Relaxed crystal structures

ZrCr2 (P63/mmc), relaxed in PBE:
{"group": "P6_3/mmc", "cell": {"a": 5.09, "c": 8.102}, "sites": [["Zr", "4f", "1/3", "2/3", 0.0599], ["Cr", "2a", 0, 0, 0], ["Cr", "6h", 0.8327, 0.6654, 0.25]]}

Y2CrRu3 (P63/mmc), relaxed in r2SCAN:
{"group": "P6_3/mmc", "cell": {"a": 5.39, "c": 8.507}, "sites": [["Y", "4f", "1/3", "2/3", 0.067], ["Cr", "2a", 0, 0, 0], ["Ru", "6h", 0.8288, 0.6576, 0.25]]}
